Relaxed point defects in HfTi2N4 (Cmcm)

Each is one defect in a periodic cell, named by the atoms that it adds and removes. Nearby atoms may have rearranged, and its site needn't be the most stable one. Unless it was free, the lattice is the bulk crystal's, which may come from another functional.

One interstitial H atom (HHf4N16Ti8), relaxed in r2SCAN with the lattice free:
29
Lattice="5.914 -0.0191 0 4.4512 -4.8969 0 14.785 -0.0477 -10.0465" pbc="T T T"
N 14.789 -0.067 -9.97
N 17.74 -0.079 -10.024
Ti 16.246 -1.345 -9.281
Ti 19.248 -1.345 -9.322
N 17.743 -2.727 -8.826
N 20.709 -2.729 -8.839
Hf 16.28 -3.82 -7.501
Hf 19.237 -3.83 -7.539
N 13.306 -0.482 -7.526
N 16.263 -0.491 -7.515
N 11.838 -2.7 -6.202
N 14.786 -2.718 -6.215
Ti 13.289 -1.336 -5.759
Ti 10.377 -1.317 -5.718
N 11.832 -0.058 -5.07
N 8.869 -0.051 -5.016
Ti 14.75 -3.607 -4.438
Ti 11.831 -3.717 -4.341
N 10.35 -2.32 -3.825
N 13.336 -2.331 -3.822
N 8.955 -4.555 -2.497
N 11.822 -4.574 -2.497
H 9.821 -3.997 -2.497
Hf 5.961 -1.337 -2.497
Hf 8.904 -1.191 -2.497
N 4.436 -2.301 -1.17
N 7.422 -2.312 -1.173
Ti 5.917 -3.697 -0.654
Ti 8.836 -3.588 -0.556

One interstitial P atom (Hf10N40PTi20), relaxed in r2SCAN with the lattice free:
71
Lattice="7.4345 -4.8959 0 14.869 0 0 0 0 10.044" pbc="T T T"
N 13.376 -4.886 0.027
N 22.287 -4.886 0.027
N 10.397 -4.862 0.142
Ti 4.416 -1.281 0.727
Ti 16.378 -1.281 0.727
Ti 7.389 -1.231 0.714
Ti 13.405 -1.231 0.713
Ti 10.397 -1.225 0.771
N 5.922 -2.663 1.186
N 14.872 -2.663 1.186
N 17.832 -2.657 1.186
N 8.909 -2.646 1.204
N 11.885 -2.646 1.204
Hf 10.397 -3.849 2.506
Hf 7.398 -3.729 2.506
Hf 13.396 -3.729 2.506
Hf 16.334 -3.686 2.506
Hf 19.329 -3.686 2.506
N 1.432 -0.43 2.506
N 4.493 -0.43 2.506
N 7.449 -0.391 2.506
N 10.397 -0.398 2.506
N 13.346 -0.391 2.506
N 5.922 -2.663 3.825
N 14.872 -2.663 3.825
N 17.832 -2.657 3.825
N 8.909 -2.646 3.807
N 11.885 -2.646 3.807
Ti 10.397 -1.225 4.24
Ti 4.416 -1.281 4.284
Ti 16.378 -1.281 4.284
Ti 7.389 -1.231 4.298
Ti 13.405 -1.231 4.298
N 10.397 -4.862 4.87
N 13.376 -4.886 4.984
N 22.287 -4.886 4.984
N 8.926 -0.042 5.062
N 11.868 -0.042 5.062
Ti 8.75 -3.598 5.46
Ti 12.045 -3.598 5.46
Ti 17.832 -3.686 5.678
Ti 5.882 -3.587 5.701
Ti 14.912 -3.587 5.701
N 4.461 -2.238 6.205
N 7.408 -2.23 6.197
N 13.386 -2.23 6.197
N 16.333 -2.238 6.205
N 10.397 -2.376 6.299
N 14.794 -4.488 7.528
N 17.832 -4.479 7.528
N 20.869 -4.488 7.528
N 9.095 -4.431 7.528
N 11.699 -4.431 7.528
P 10.397 -3.472 7.528
Hf 2.963 -1.402 7.528
Hf 5.92 -1.185 7.528
Hf 14.874 -1.185 7.528
Hf 8.828 -1.033 7.528
Hf 11.966 -1.033 7.528
N 10.397 -2.376 8.757
N 4.461 -2.238 8.85
N 16.333 -2.238 8.85
N 7.408 -2.23 8.858
N 13.386 -2.23 8.858
Ti 17.832 -3.686 9.378
Ti 5.882 -3.587 9.354
Ti 14.912 -3.587 9.354
Ti 8.75 -3.598 9.595
Ti 12.045 -3.598 9.595
N 8.926 -0.042 9.993
N 11.868 -0.042 9.993

One interstitial C atom (CHf10N40Ti20), relaxed in r2SCAN with the lattice free:
71
Lattice="7.3986 -4.89 -0.0121 14.7973 0 0 0 0.0246 10.0617" pbc="T T T"
N 5.938 -0.021 0.018
N 11.829 -0.021 0.018
Ti 7.389 -1.363 0.477
Ti 10.378 -1.363 0.477
Ti 16.282 -1.235 0.643
Ti 4.456 -1.295 0.707
Ti 13.311 -1.295 0.707
N 8.884 -2.712 1.061
N 5.918 -2.664 1.188
N 11.85 -2.664 1.188
N 14.786 -2.646 1.187
N 17.779 -2.646 1.187
Hf 7.366 -3.757 2.435
Hf 10.401 -3.757 2.435
Hf 13.329 -3.71 2.528
Hf 19.236 -3.71 2.528
Hf 16.282 -3.438 2.516
N 1.485 -0.393 2.501
N 4.49 -0.384 2.51
N 13.278 -0.384 2.51
N 7.701 -0.462 2.58
N 10.067 -0.463 2.58
C 8.884 -1.094 2.82
N 8.884 -2.309 3.527
N 5.911 -2.633 3.831
N 11.856 -2.633 3.831
N 14.792 -2.626 3.843
N 17.773 -2.626 3.843
Ti 4.37 -1.277 4.326
Ti 13.398 -1.277 4.326
Ti 16.282 -1.167 4.342
Ti 7.235 -1.294 4.548
Ti 10.532 -1.294 4.548
N 13.322 -4.87 5.015
N 19.243 -4.87 5.015
N 7.421 -4.822 4.978
N 10.346 -4.822 4.978
N 8.884 -0.017 5.242
Ti 5.903 -3.641 5.74
Ti 11.865 -3.641 5.74
Ti 14.84 -3.588 5.774
Ti 17.724 -3.588 5.774
Ti 8.884 -3.69 5.871
N 4.433 -2.216 6.221
N 7.407 -2.245 6.218
N 10.36 -2.245 6.218
N 13.335 -2.216 6.221
N 16.282 -2.232 6.235
N 8.884 -4.509 7.515
N 11.834 -4.486 7.533
N 20.731 -4.486 7.533
Hf 5.904 -1.164 7.544
Hf 11.863 -1.164 7.544
Hf 8.884 -1.033 7.511
N 14.755 -4.451 7.551
N 17.809 -4.451 7.551
Hf 2.974 -1.195 7.578
Hf 14.794 -1.195 7.578
N 7.392 -2.232 8.835
N 10.376 -2.232 8.835
N 4.452 -2.235 8.871
N 13.316 -2.235 8.871
N 16.282 -2.236 8.876
Ti 5.863 -3.648 9.326
Ti 8.884 -3.623 9.347
Ti 11.905 -3.648 9.326
Ti 14.823 -3.618 9.354
Ti 17.741 -3.618 9.354
N 2.964 0.01 10.047
N 8.884 -0.038 9.96
N 14.803 0.01 10.047

One interstitial B atom (BHf10N40Ti20), relaxed in r2SCAN with the lattice free:
71
Lattice="7.4085 -4.8713 0 14.8169 0 0 0 0 9.9955" pbc="T T T"
N 10.374 -4.863 0.13
Ti 4.421 -1.293 0.727
Ti 7.392 -1.254 0.704
Ti 10.374 -1.273 0.746
Ti 13.356 -1.254 0.704
Ti 16.327 -1.293 0.727
N 5.921 -2.655 1.185
N 14.827 -2.655 1.185
N 17.782 -2.655 1.192
N 8.889 -2.639 1.191
N 11.858 -2.639 1.191
Hf 10.374 -3.82 2.502
Hf 7.399 -3.712 2.502
Hf 13.349 -3.712 2.502
Hf 16.292 -3.721 2.502
Hf 19.272 -3.721 2.502
N 1.441 -0.43 2.502
N 4.49 -0.43 2.502
N 7.41 -0.409 2.502
N 10.374 -0.436 2.502
N 13.338 -0.409 2.502
N 5.921 -2.655 3.818
N 14.827 -2.655 3.818
N 17.782 -2.655 3.812
N 8.889 -2.639 3.812
N 11.858 -2.639 3.812
Ti 4.421 -1.293 4.277
Ti 7.392 -1.254 4.299
Ti 10.374 -1.273 4.258
Ti 13.356 -1.254 4.299
Ti 16.327 -1.293 4.277
N 10.374 -4.863 4.874
N 5.923 -0.013 5.027
N 8.905 -0.04 5.029
N 11.843 -0.04 5.029
N 14.825 -0.013 5.027
Ti 8.8 -3.602 5.556
Ti 11.948 -3.602 5.556
Ti 17.782 -3.664 5.685
Ti 5.894 -3.567 5.713
Ti 14.854 -3.567 5.713
N 4.45 -2.239 6.19
N 7.39 -2.237 6.187
N 13.358 -2.237 6.187
N 16.298 -2.239 6.19
N 10.374 -2.379 6.296
N 14.794 -4.47 7.5
N 17.782 -4.485 7.5
N 20.771 -4.47 7.5
N 9.096 -4.371 7.5
N 11.651 -4.371 7.5
B 10.374 -3.446 7.5
Hf 2.965 -1.308 7.5
Hf 5.894 -1.108 7.5
Hf 8.844 -1.114 7.5
Hf 11.903 -1.114 7.5
Hf 14.854 -1.108 7.5
N 10.374 -2.379 8.703
N 4.45 -2.239 8.809
N 7.39 -2.237 8.812
N 13.358 -2.237 8.812
N 16.298 -2.239 8.809
Ti 17.782 -3.664 9.314
Ti 5.894 -3.567 9.286
Ti 14.854 -3.567 9.286
Ti 8.8 -3.602 9.444
Ti 11.948 -3.602 9.444
N 5.923 -0.013 9.972
N 8.905 -0.04 9.97
N 11.843 -0.04 9.97
N 14.825 -0.013 9.972

One interstitial F atom (FHf10N40Ti20), relaxed in r2SCAN with the lattice free:
71
Lattice="-7.4155 -4.8851 -0.0205 14.8412 -0.0154 0.0282 0.019 0.0129 10.0387" pbc="T T T"
N -4.248 -4.81 0.401
Ti 1.509 -1.248 0.608
Ti 4.535 -1.399 0.727
Ti -1.462 -1.312 0.672
Ti 10.449 -1.251 0.693
Ti 7.41 -1.218 0.728
N 2.968 -2.662 1.142
N -2.964 -2.594 1.146
N -0.014 -2.615 1.134
N 5.931 -2.661 1.195
N 8.877 -2.617 1.195
Hf 1.478 -3.695 2.439
Hf -4.453 -3.765 2.458
Hf 4.437 -3.769 2.523
Hf 7.397 -3.784 2.495
Hf -1.49 -3.726 2.488
N 1.458 -0.412 2.465
N 4.481 -0.395 2.523
N 7.424 -0.382 2.49
N 10.356 -0.401 2.491
N 13.329 -0.416 2.495
N -2.972 -2.617 3.781
N -0.015 -2.623 3.776
N 2.953 -2.632 3.79
N 5.918 -2.632 3.809
N 8.901 -2.644 3.776
Ti -1.483 -1.276 4.246
Ti 1.457 -1.254 4.258
Ti 4.413 -1.278 4.257
Ti 7.346 -1.237 4.27
Ti 10.422 -1.249 4.259
N 4.436 -4.883 4.948
N 7.41 -4.859 4.913
N -4.475 -4.877 4.973
N 1.471 -4.886 4.991
N 5.931 0 4.975
Ti 8.885 -3.474 5.468
Ti -2.995 -3.609 5.679
Ti 0.004 -3.626 5.659
Ti 2.948 -3.634 5.66
Ti 5.932 -3.607 5.665
N 1.454 -2.253 6.154
N 4.455 -2.27 6.181
N 7.428 -2.267 6.158
N 10.347 -2.271 6.176
N -1.505 -2.246 6.167
F -6.063 -4.588 7.272
N -2.965 -4.495 7.445
Hf 2.985 -1.217 7.406
N -0.016 -4.484 7.469
N 2.97 -4.483 7.476
N 5.97 -4.54 7.486
Hf -0.095 -1.295 7.468
Hf 5.929 -1.152 7.5
Hf 11.832 -1.15 7.529
Hf 8.886 -1.118 7.463
N -1.502 -2.276 8.806
N 1.455 -2.31 8.774
N 7.429 -2.254 8.804
N 4.433 -2.217 8.823
N 10.36 -2.225 8.838
N 2.563 -0.056 9.234
Ti 5.949 -3.674 9.26
Ti -2.992 -3.633 9.271
Ti -0.003 -3.631 9.294
Ti 2.946 -3.587 9.283
Ti 8.851 -3.406 9.499
N 1.48 -4.858 10.017
N 7.379 -4.848 10.032
N 5.978 -0.025 10
N 11.871 -0.016 9.983
